Relaxed structures from a DFT study of randomly placed Au atoms on Al sites in AuAl2 (Fm-3m); 5.8 per 100 lattice sites, or 9% of the Al sites

They can include metastable forms, forms that only their symmetry keeps from distorting, and reference structures, such as a clean host or a free molecule. Many lattices were held, and may come from another functional. Learned potentials proposed many of the starting structures, and made any amorphous part.

A periodic cell (126 Al and 81 Au atoms), relaxed in PBEsol with the lattice free:
207
Lattice="6.0502 -9.0966 9.1296 -11.9918 -8.9743 -2.9928 9.0015 -8.9745 -12.0011" pbc="T T T"
Au -2.949 -17.924 -14.906
Al -1.369 -16.471 -13.502
Au -2.916 -15.069 -12.124
Au 0.005 -17.986 -11.92
Au 2.911 -15.066 -11.895
Au 6.142 -11.917 -11.806
Al 4.497 -13.487 -10.553
Al 4.486 -16.492 -10.45
Al 1.381 -13.455 -10.493
Au -1.422 -13.372 -10.486
Al 4.518 -10.42 -10.469
Al 1.519 -19.506 -10.418
Al -1.457 -19.437 -10.366
Al 1.509 -16.533 -10.401
Al -1.481 -16.387 -10.438
Al -4.5 -16.322 -10.431
Al 7.554 -10.396 -10.363
Au 6.02 -14.955 -8.984
Au 3.002 -11.981 -9.015
Au 0.02 -21.001 -8.918
Au 3.025 -18 -8.912
Au -2.999 -17.909 -8.937
Au 0.088 -15.042 -8.856
Au -3.202 -11.909 -8.922
Au 5.989 -8.905 -8.939
Au -6.154 -15.039 -8.811
Au 8.947 -11.877 -8.791
Al -1.489 -13.376 -7.578
Au -1.256 -10.532 -7.574
Al 4.556 -16.466 -7.455
Al 7.592 -16.431 -7.452
Al -4.512 -13.556 -7.507
Al 10.534 -13.578 -7.534
Al 1.602 -13.509 -7.459
Al 4.499 -13.476 -7.482
Al 1.4 -10.506 -7.533
Al 4.472 -10.475 -7.486
Al 4.433 -7.47 -7.47
Al 1.532 -22.489 -7.39
Al -1.493 -19.464 -7.441
Al 1.541 -19.519 -7.401
Al -4.52 -16.483 -7.42
Al -1.462 -16.492 -7.42
Al 1.56 -16.509 -7.402
Al 7.463 -13.463 -7.424
Al -7.672 -13.356 -7.442
Al 7.438 -10.395 -7.397
Al 4.546 -22.53 -7.332
Al 4.459 -19.441 -7.334
Au -3.074 -9.12 -6.067
Au -2.952 -14.973 -5.98
Au 2.935 -9.01 -5.992
Au 0.045 -17.989 -5.928
Au 6.047 -17.919 -5.919
Au 3.063 -15.008 -5.918
Au 8.963 -14.888 -5.885
Au -5.915 -12.124 -5.881
Au 0.122 -12.145 -5.858
Au 5.966 -11.958 -5.95
Au 3.037 -21.035 -5.844
Al 10.564 -16.499 -4.575
Al -1.5 -10.557 -4.58
Al -7.496 -10.483 -4.649
Al -1.623 -7.589 -4.559
Au 1.508 -4.542 -4.576
Al -1.504 -19.461 -4.479
Al 7.603 -19.398 -4.476
Al -4.447 -16.504 -4.453
Al 4.469 -10.487 -4.453
Al 1.475 -7.399 -4.487
Al 7.784 -22.524 -4.439
Al 1.556 -19.472 -4.436
Al 4.597 -19.501 -4.416
Al -1.479 -16.497 -4.446
Al 1.573 -16.53 -4.408
Al 4.531 -16.493 -4.395
Al 7.576 -16.475 -4.394
Al 1.575 -13.555 -4.382
Al -7.436 -13.544 -4.398
Al -4.448 -13.548 -4.415
Al -1.463 -13.546 -4.407
Al 4.541 -13.494 -4.426
Al 7.466 -13.456 -4.421
Al 10.545 -13.507 -4.4
Al -4.492 -10.478 -4.416
Al 1.536 -10.523 -4.433
Al 7.511 -10.487 -4.446
Al -10.444 -10.43 -4.373
Al 4.432 -7.588 -4.409
Au -4.537 -7.49 -4.39
Al 1.556 -22.546 -4.303
Al 4.605 -22.51 -4.331
Al 10.614 -19.71 -4.325
Al 13.587 -16.565 -4.338
Au -0.042 -20.917 -3.041
Au 6.224 -20.946 -3.045
Au -2.994 -18.015 -2.958
Au 9.155 -18.007 -2.958
Au -8.866 -11.919 -3.024
Au -0.019 -9.005 -3.037
Au -2.769 -5.915 -3.002
Au 3.097 -18.071 -2.885
Au -5.952 -15.04 -2.897
Au 0.04 -15.032 -2.909
Au 6.036 -14.987 -2.906
Au 12.044 -15.041 -2.922
Au -2.966 -12.033 -2.945
Au 3.048 -12.008 -2.913
Au 8.993 -12.001 -2.945
Au -6.112 -9.135 -2.884
Au 5.999 -9.03 -2.929
Au 3.053 -6.072 -2.842
Al -4.538 -7.361 -1.613
Au 1.422 -22.664 -1.471
Al 1.555 -19.623 -1.476
Al 7.688 -19.552 -1.456
Al -1.468 -16.544 -1.475
Al 1.582 -16.524 -1.457
Al 7.627 -16.476 -1.495
Al -7.514 -13.496 -1.457
Al 10.498 -13.532 -1.469
Al -4.514 -10.57 -1.464
Al -1.51 -10.48 -1.511
Al 1.558 -10.452 -1.469
Al -1.521 -7.551 -1.525
Al 1.49 -7.578 -1.472
Al -7.528 -7.51 -1.472
Au -4.556 -4.406 -1.482
Al -1.471 -19.48 -1.44
Al -4.517 -16.606 -1.433
Al 13.507 -16.552 -1.387
Al 4.549 -16.507 -1.426
Al 10.584 -16.528 -1.384
Al -1.509 -13.558 -1.372
Al 1.58 -13.554 -1.426
Al -4.457 -13.538 -1.403
Al 4.502 -13.533 -1.401
Al 7.545 -13.512 -1.383
Al -10.475 -10.594 -1.425
Al 4.542 -10.538 -1.395
Al 7.472 -10.545 -1.425
Al 4.548 -7.536 -1.413
Al -1.519 -4.463 -1.385
Al 1.536 -4.536 -1.363
Al 4.573 -19.698 -1.34
Al -7.491 -10.551 -1.344
Au 0.111 -18.005 -0.055
Au 6.176 -17.987 -0.118
Au 0.075 -11.965 -0.134
Au -3.043 -15.175 0.027
Au -3.067 -8.997 -0.033
Au -0.051 -6.141 -0.028
Au 3.005 -15.054 0.137
Au 9.066 -15.024 0.105
Au -5.96 -12.057 0.101
Au 5.993 -12.064 0.13
Au 3.047 -8.957 0.053
Al -1.567 -16.765 1.492
Al 4.499 -16.793 1.503
Al 7.595 -16.619 1.537
Au -1.552 -13.383 1.521
Al -1.538 -10.644 1.479
Al -1.606 -7.505 1.479
Al 1.315 -19.58 1.623
Al -4.505 -16.571 1.636
Al 1.575 -16.631 1.606
Al -4.403 -13.558 1.598
Al 4.549 -13.64 1.598
Al 10.72 -13.614 1.557
Al 4.43 -10.568 1.626
Al 7.52 -10.557 1.555
Al -4.497 -10.493 1.561
Al 4.601 -7.617 1.614
Al -1.322 -4.516 1.594
Au 1.498 -4.535 1.607
Au -1.447 -19.567 1.674
Al 7.477 -13.634 1.659
Al -7.413 -13.513 1.656
Al 1.439 -13.44 1.707
Au 1.639 -10.671 1.725
Al 1.535 -7.473 1.673
Au -0.115 -15.263 2.877
Au 9.092 -12.096 2.851
Au -0.205 -9.02 2.918
Au 5.937 -15.308 2.974
Au -5.96 -15.048 3.135
Au 6.059 -9.151 3.143
Au 3.238 -6.068 3.104
Au -3.067 -17.966 3.238
Au -3.12 -11.936 3.206
Au 3.293 -12.187 3.283
Al -1.388 -13.526 4.444
Al 1.586 -10.407 4.414
Al -1.545 -10.449 4.544
Au 1.387 -13.688 4.559
Al 4.86 -13.632 4.649
Al 7.683 -10.726 4.625
Au 1.52 -7.654 4.606
Al 4.489 -7.634 4.644
Al -1.356 -16.594 4.682
Al -4.466 -16.483 4.7
Al 4.691 -10.629 4.718
Au -0.007 -11.825 5.956
Au -2.847 -15.003 6.117
Au 3.154 -9.226 6.221
Au 6.109 -12.051 6.327
Al 4.614 -10.585 7.753

A periodic cell (126 Al and 81 Au atoms), relaxed in PBEsol with the lattice free:
207
Lattice="9.0836 9.0847 -6.0499 -11.9904 8.97 -3.0162 0.0321 9.0017 15.048" pbc="T T T"
Al -4.386 16.518 -7.516
Al -1.451 16.611 -7.481
Au 9.041 9.12 -5.992
Au -2.875 14.992 -6.04
Au -0.039 11.878 -5.893
Al 1.531 13.614 -4.701
Al 4.645 13.573 -4.569
Al -1.384 16.534 -4.553
Al 4.548 7.635 -4.523
Al -1.552 10.446 -4.505
Al -4.481 10.5 -4.483
Au 4.584 10.48 -4.547
Al 7.418 10.565 -4.514
Al -7.471 13.518 -4.495
Al -4.423 13.504 -4.515
Al -1.444 13.508 -4.475
Al -4.383 16.443 -4.479
Al 1.583 16.601 -4.482
Al 1.655 10.474 -4.403
Au 3.043 6.034 -3.052
Au -0.056 8.888 -3.137
Au 3.069 12.273 -3.106
Au -2.911 18.018 -3.057
Au -5.986 8.985 -3.004
Au -8.984 11.986 -3.026
Au -2.94 12 -2.98
Au -5.935 14.997 -2.974
Au 0.092 15.027 -3.031
Au 6.134 8.936 -2.888
Al -4.57 19.504 -1.661
Al -1.523 7.499 -1.556
Al 1.528 7.571 -1.568
Au 1.572 10.518 -1.601
Al 4.434 10.539 -1.561
Al 7.621 10.552 -1.575
Al 4.597 13.657 -1.603
Al 1.583 16.582 -1.557
Al -1.397 19.538 -1.61
Al -4.615 4.548 -1.492
Al -1.516 4.543 -1.532
Al 1.555 4.539 -1.55
Al -7.459 7.477 -1.451
Al -4.454 7.523 -1.517
Al 4.568 7.457 -1.52
Al -10.474 10.48 -1.511
Al -7.485 10.492 -1.493
Al -4.471 10.513 -1.517
Al -1.317 10.519 -1.509
Al -7.453 13.46 -1.541
Al -4.43 13.502 -1.485
Al -1.418 13.524 -1.522
Al 1.537 13.482 -1.496
Al -4.374 16.488 -1.543
Al -1.416 16.521 -1.529
Au 6.121 12.143 -0.233
Au -3.044 20.941 -0.232
Au -2.97 3.084 -0.09
Au 0.014 6.012 -0.083
Au 3.075 15.054 -0.073
Au 0.046 18.073 -0.055
Au 3.073 8.844 0.005
Au -8.979 8.998 0.03
Au -2.945 9.049 -0.049
Au -5.966 12.003 0
Au -2.899 15.016 -0.01
Au -5.746 17.989 0.032
Au -5.888 6.132 0.108
Au 0.042 12.078 0.108
Al 1.458 4.471 1.441
Al 1.512 7.45 1.433
Al -1.497 7.482 1.413
Al -4.37 13.438 1.448
Al 4.631 13.52 1.389
Al 7.59 13.609 1.35
Al 1.497 16.491 1.407
Al 4.638 16.536 1.378
Al 1.638 19.509 1.389
Al -1.477 4.518 1.464
Al -4.43 7.603 1.53
Al -10.495 10.489 1.507
Al -7.475 10.523 1.505
Al -4.449 10.512 1.515
Al -1.462 10.511 1.48
Al 1.702 10.54 1.533
Au 4.599 10.57 1.466
Al -10.475 13.454 1.456
Al -7.473 13.57 1.481
Al 1.57 13.618 1.477
Au -7.541 16.491 1.508
Al -4.382 16.494 1.533
Al -1.428 16.575 1.483
Al -4.374 19.562 1.496
Al -1.412 19.646 1.458
Al 4.574 7.563 1.645
Al -1.449 13.541 1.551
Au -1.486 22.34 1.566
Au 3.019 17.887 2.821
Au 2.935 5.919 2.892
Au -0.009 8.897 2.863
Au -5.776 14.859 2.947
Au 6.128 15.064 2.918
Au -5.841 21.074 2.948
Au -2.958 24.235 2.938
Au -0.023 2.982 2.965
Au -2.963 6.037 2.971
Au -5.982 9.038 3.034
Au -8.964 12.026 2.997
Au -2.91 11.982 3.039
Au 3.139 12.296 3.003
Au 0.039 15.044 3.016
Au -2.892 18.086 3.009
Au 0.351 20.898 3.031
Au 1.494 10.59 4.335
Al -1.447 4.55 4.44
Al 4.51 10.505 4.404
Al 7.705 13.577 4.44
Al 7.556 16.598 4.42
Al -4.485 7.507 4.503
Al -1.468 7.53 4.468
Al 1.677 7.644 4.482
Al -7.501 10.525 4.527
Al -4.459 10.523 4.53
Al -1.318 10.51 4.505
Al -10.527 13.438 4.508
Al 1.542 13.524 4.535
Al -7.453 13.578 4.494
Al -1.464 13.562 4.517
Al 4.685 13.645 4.5
Au -7.324 16.469 4.519
Al -1.461 16.548 4.517
Al 1.559 16.533 4.469
Al -4.519 16.568 4.486
Al 4.628 16.645 4.458
Al 1.788 19.438 4.523
Al -7.333 19.571 4.464
Al -4.378 19.583 4.488
Al -1.387 19.662 4.518
Au -1.373 22.517 4.499
Al -4.259 22.561 4.5
Al -4.413 13.463 4.553
Au 0.085 6.052 5.945
Au 3.117 15.093 5.949
Au -2.959 9.017 5.973
Au -5.987 12.026 6.038
Au -9.119 14.93 5.97
Au -3.014 15.082 6.006
Au 0.079 18.068 5.976
Au 0.111 24.32 5.979
Au 0.023 12.121 6.112
Au 6.19 18.025 6.071
Au -5.842 18.2 6.051
Au -2.963 20.983 6.145
Au 3.118 21.007 6.09
Au 3.004 9.225 6.159
Al -1.485 7.473 7.441
Al -1.452 10.487 7.442
Al 4.676 13.627 7.448
Al 1.529 16.505 7.444
Al -1.246 22.542 7.429
Al 1.586 7.541 7.456
Al -4.449 13.496 7.506
Al -7.545 13.567 7.548
Al -1.472 13.618 7.488
Al 1.635 13.606 7.481
Al -10.37 16.621 7.517
Al -1.453 16.55 7.483
Al 4.606 16.551 7.485
Al 1.527 19.61 7.52
Al -4.458 10.472 7.596
Au -7.419 16.445 7.56
Al -4.623 16.449 7.568
Al 7.606 16.598 7.578
Al -7.558 19.488 7.554
Al -1.452 19.456 7.557
Al 4.627 19.511 7.579
Al -4.437 19.552 7.615
Al -4.426 22.543 7.565
Au 1.501 22.617 7.627
Al 1.524 10.614 7.673
Au -0.052 8.915 8.926
Au -2.82 12.059 8.917
Au 3.23 12.186 8.92
Au 2.973 17.96 8.906
Au 0.068 15.014 8.985
Au 6.128 15.088 9.029
Au -3.009 17.949 9.021
Au -5.947 21.029 9.06
Au -5.91 14.774 9.197
Au -8.977 18.038 9.21
Au -4.46 10.42 10.399
Au 1.573 10.568 10.408
Al -7.396 16.495 10.436
Al -1.451 10.488 10.523
Al 1.567 13.44 10.51
Al -1.434 13.535 10.5
Al 4.632 13.599 10.539
Al -1.507 16.425 10.476
Al -10.529 16.495 10.548
Al -4.471 16.468 10.544
Al 1.574 16.469 10.478
Al -4.413 13.265 10.581
Al -7.41 19.537 10.566
Al -7.578 13.448 10.749
Au -3.007 14.955 12.017
Au -0.03 12.074 12.084
Al -1.464 10.516 13.55
Al 1.475 10.56 13.555

A periodic cell (126 Al and 81 Au atoms), relaxed in PBEsol with the lattice free:
207
Lattice="12.0192 -3.0005 9.0337 3.0205 15.0226 -0.0141 -6.0332 2.9889 15.0837" pbc="T T T"
Al 1.575 4.623 1.492
Au 1.551 7.552 1.497
Al 1.475 10.372 1.497
Au 4.495 13.5 1.503
Al 1.534 1.448 1.563
Au 3.269 0.066 2.926
Au -0.037 3.119 2.862
Au 5.983 9.001 3.039
Au 2.872 11.906 3.08
Au 3.096 5.926 3.152
Al 4.471 13.712 4.281
Al 1.487 7.516 4.418
Al -1.36 1.535 4.485
Au 1.539 1.541 4.517
Al 1.525 4.365 4.546
Al 7.511 7.483 4.509
Al 4.452 10.476 4.502
Al 1.483 13.492 4.539
Al 7.6 13.521 4.465
Al 4.439 1.552 4.605
Al 4.53 7.529 4.586
Al 1.443 10.485 4.591
Al 7.538 10.491 4.61
Al 4.551 4.584 4.692
Au 5.901 12.154 5.795
Au 9.139 8.836 5.927
Au 6.004 -0.034 6.016
Au 0.02 5.982 5.96
Au 2.971 9.011 6.043
Au 6.075 6.092 6.146
Au 0.002 12.013 6.073
Au 2.936 14.954 6.058
Au 3.12 3.108 6.213
Al 1.51 1.491 7.437
Al -1.555 7.448 7.439
Al 4.584 10.583 7.421
Al -1.512 1.502 7.537
Al 7.474 1.5 7.519
Al 10.473 1.451 7.502
Al 10.473 4.393 7.515
Al -1.504 4.511 7.49
Al 7.52 4.463 7.54
Al 1.495 7.467 7.5
Al 4.425 7.499 7.548
Au 7.505 10.512 7.457
Al 7.519 13.372 7.486
Al 1.478 13.527 7.541
Al 4.547 13.554 7.462
Al 7.461 -1.504 7.553
Al 4.552 1.45 7.57
Al 1.505 4.566 7.573
Al 10.561 7.463 7.562
Al 10.362 10.419 7.585
Al 1.514 10.509 7.645
Al 4.561 4.589 7.66
Al 7.533 7.659 7.713
Au -0.097 8.902 8.904
Au 11.895 -2.839 8.995
Au 3.019 -0.052 9.003
Au 8.975 -0.014 8.999
Au 11.964 2.897 8.957
Au 0.025 3.027 8.994
Au 9.093 5.903 8.974
Au 3.114 12.116 8.951
Au 6.024 3.004 9.078
Au 2.973 6.037 9.142
Au 12.038 8.98 9.061
Au 5.741 9.056 9.054
Au 9.09 12.057 9.143
Au -0.012 15.006 9.059
Al 1.478 1.459 10.443
Al -1.47 4.585 10.436
Al 7.548 10.348 10.402
Al 10.476 -1.456 10.527
Al 4.529 1.431 10.518
Al 10.438 1.525 10.486
Al -1.536 1.569 10.456
Al 10.626 4.472 10.547
Al 10.375 7.532 10.53
Al -1.605 7.566 10.48
Al 13.631 10.512 10.521
Al 1.46 13.391 10.504
Al -1.629 13.546 10.517
Al 7.519 13.513 10.545
Al 7.541 -1.486 10.587
Al 7.495 1.48 10.558
Al 4.463 4.443 10.575
Al 7.492 4.617 10.565
Al 4.577 7.459 10.634
Au 7.483 7.503 10.577
Al 1.507 7.681 10.55
Al -1.34 10.504 10.565
Au 1.488 10.496 10.564
Al 4.292 10.516 10.596
Al 10.612 10.533 10.567
Al 4.546 13.527 10.629
Al 1.479 4.509 10.672
Au -2.926 3.186 11.925
Au -0.098 6.173 11.928
Au 6.094 11.865 11.908
Au 2.886 15.081 11.883
Au 3.008 2.83 11.982
Au 8.986 3.017 12.016
Au 5.994 -0.039 12.079
Au 11.877 6.098 12.126
Au -3.001 9.082 12.07
Au 9.115 9.142 12.126
Au 12.106 12.042 12.054
Au 5.874 5.856 12.192
Au 3.089 8.902 12.227
Au -0.116 12.178 12.155
Al 7.503 7.517 13.426
Al 1.427 10.471 13.438
Al 1.312 16.472 13.422
Al 1.487 1.344 13.503
Al 10.51 1.516 13.51
Al 10.47 4.481 13.547
Al -1.38 4.554 13.523
Au 1.492 4.57 13.537
Al 1.701 13.472 13.518
Al 7.38 13.508 13.544
Al 10.543 13.515 13.545
Al -1.552 13.774 13.513
Al 4.532 1.479 13.564
Al 7.503 1.493 13.554
Al -4.449 4.436 13.604
Al 4.3 4.421 13.616
Al 7.474 4.433 13.581
Al 1.463 7.403 13.617
Al -4.43 7.517 13.6
Al -1.521 7.546 13.576
Al 10.469 7.555 13.616
Al -1.5 10.544 13.585
Al 7.526 10.527 13.582
Al 4.565 10.591 13.579
Al 10.586 10.579 13.589
Au 4.51 13.522 13.556
Au -1.398 16.553 13.576
Al 4.591 7.513 13.663
Au -0.158 2.757 14.929
Au 9.057 -0.011 15.013
Au 8.953 5.989 15.007
Au -2.891 12.201 14.971
Au 5.957 2.977 15.097
Au -2.958 5.979 15.105
Au -0.033 9.01 15.087
Au 6.08 9.04 15.096
Au 2.893 11.831 15.12
Au 9.004 12.029 15.054
Au 0.194 14.815 15.082
Au 3.129 6.141 15.181
Au 6.106 15.164 15.171
Al 4.457 13.555 16.36
Al 7.538 1.478 16.515
Al -1.312 4.547 16.518
Au 1.33 4.516 16.505
Al 10.521 7.446 16.48
Al 7.546 13.53 16.531
Al 10.599 13.484 16.498
Al 1.458 1.596 16.594
Al 4.477 4.49 16.624
Al 7.461 4.514 16.553
Al -1.511 7.526 16.599
Al 1.453 7.455 16.64
Al 7.524 7.472 16.566
Al 1.431 10.436 16.642
Al -1.652 10.532 16.595
Al 4.501 10.472 16.591
Al 10.524 10.531 16.561
Al -1.499 13.628 16.628
Al 1.479 16.433 16.555
Al 4.549 1.508 16.748
Al 4.588 7.567 16.652
Al 7.54 10.519 16.679
Al 1.536 13.397 16.67
Au 5.915 12.162 17.929
Au 6.147 -0.119 18.001
Au 8.96 3.01 18.024
Au 9.161 8.887 17.991
Au 2.978 3.025 18.116
Au 6.017 5.997 18.117
Au 3.01 8.983 18.121
Au 3.029 14.985 18.065
Au -0.11 6.129 18.251
Al 7.394 1.552 19.542
Al 1.409 4.475 19.54
Al 4.68 10.447 19.54
Au 7.375 10.366 19.457
Al 7.432 13.628 19.513
Al 1.567 1.45 19.616
Al 4.537 4.417 19.615
Al 7.534 4.537 19.601
Al 4.482 7.437 19.619
Al 7.527 7.591 19.571
Al 4.458 13.468 19.564
Au 4.538 1.368 19.692
Al 1.496 7.554 19.671
Al 10.564 13.523 19.685
Au 8.875 12.091 20.992
Au 2.946 5.922 21.062
Au 6.122 3.077 21.199
Au 5.946 8.836 21.24
Au 5.835 14.854 21.23
Al 4.441 1.506 22.449
Al 7.471 10.521 22.494
Al 7.521 13.494 22.651
Al 7.552 7.5 22.791
